Relaxed structures: Pm-3m FeCo(110) on P4/nmm AgLaOS(001)

3 cells of FeCo(110) on 2 of AgLaOS(001), with [1-10] along [100]; the film is strained by +1.3% and −4.5% in the plane and +1.7% along its normal. The learned potential PET-MAD placed the film on the substrate, for up to three pairs of terminations. DFT then relaxed up to 6 Å on each side of the interface, with the rest of the substrate held and the rest of the film rigid, and the same atoms of each slab alone.

The interface (8 Ag, 18 Co, 18 Fe, 8 La, 8 O and 8 S atoms), relaxed in r2SCAN+rVV10:
68
Lattice="4.0521 0 0 0 8.1043 0 0 0 43.2" pbc="T T F"
Ag 0.002 4.048 6.779
Ag 0.002 8.1 6.779
S 4.042 2.021 7.983
S 4.042 6.073 7.983
La 2.024 0 9.632
La 2.024 4.052 9.632
O 2.026 2.026 10.848
O 4.051 4.051 10.822
O 2.026 6.078 10.848
O 4.051 8.103 10.822
La 0 2.026 12.078
La 0 6.078 12.078
S 2.026 0 13.613
S 2.026 4.052 13.613
Ag 0 0 15.351
Ag 2.026 2.026 15.351
Ag 0 4.052 15.351
Ag 2.026 6.078 15.351
S 0 2.026 17.089
S 0 6.078 17.089
La 2.026 0 18.624
La 2.026 4.052 18.624
O 0.003 0.003 19.845
O 0.003 4.05 19.846
O 2.021 2.027 19.874
O 2.037 6.079 19.861
La 4.033 2.027 21.09
La 0.029 6.079 21.087
S 2.039 4.083 22.692
S 2.039 8.078 22.69
Ag 1.74 2.028 24.062
Ag 2.468 6.081 24.137
Fe 0.973 0.637 26.187
Fe 0.973 3.423 26.185
Fe 0.921 6.083 26.246
Co 3.025 2.03 26.341
Co 2.988 4.729 26.335
Co 2.988 7.436 26.335
Co 0.978 2.031 28.242
Fe 2.99 6.083 28.249
Fe 3.002 0.685 28.259
Fe 3.002 3.376 28.259
Co 0.965 4.73 28.265
Co 0.965 7.436 28.265
Fe 0.975 0.683 30.284
Co 3.001 2.031 30.288
Fe 0.975 3.378 30.284
Co 3 4.732 30.288
Fe 0.974 6.083 30.286
Co 3 7.434 30.288
Fe 3.004 0.68 32.304
Co 0.978 2.031 32.304
Fe 3.004 3.381 32.304
Co 0.978 4.732 32.304
Fe 3.004 6.083 32.304
Co 0.978 7.434 32.304
Fe 0.978 0.68 34.338
Co 3.004 2.031 34.338
Fe 0.978 3.381 34.338
Co 3.004 4.732 34.338
Fe 0.978 6.083 34.338
Co 3.004 7.434 34.338
Fe 3.004 0.68 36.372
Co 0.978 2.031 36.372
Fe 3.004 3.381 36.372
Co 0.978 4.732 36.372
Fe 3.004 6.083 36.372
Co 0.978 7.434 36.372

The strained slab of Pm-3m FeCo(110) alone (18 Co and 18 Fe atoms), relaxed in r2SCAN+rVV10:
36
Lattice="4.0521 0 0 0 8.1043 0 0 0 24" pbc="T T F"
Fe 1.036 0.682 6.938
Fe 1.036 3.384 6.938
Fe 1.036 6.085 6.938
Co 3.062 2.033 7.047
Co 3.062 4.735 7.047
Co 3.062 7.436 7.047
Fe 3.063 0.682 8.962
Co 1.037 2.033 8.98
Fe 3.063 3.384 8.962
Co 1.037 4.735 8.98
Fe 3.063 6.085 8.962
Co 1.037 7.436 8.98
Fe 1.033 0.682 10.998
Co 3.059 2.033 11.006
Fe 1.033 3.384 10.998
Co 3.059 4.735 11.006
Fe 1.033 6.085 10.998
Co 3.059 7.436 11.006
Fe 3.059 0.682 13.017
Co 1.033 2.033 13.017
Fe 3.059 3.384 13.017
Co 1.033 4.735 13.017
Fe 3.059 6.085 13.017
Co 1.033 7.436 13.017
Fe 1.033 0.682 15.051
Co 3.059 2.033 15.051
Fe 1.033 3.384 15.051
Co 3.059 4.735 15.051
Fe 1.033 6.085 15.051
Co 3.059 7.436 15.051
Fe 3.059 0.682 17.086
Co 1.033 2.033 17.086
Fe 3.059 3.384 17.086
Co 1.033 4.735 17.086
Fe 3.059 6.085 17.086
Co 1.033 7.436 17.086
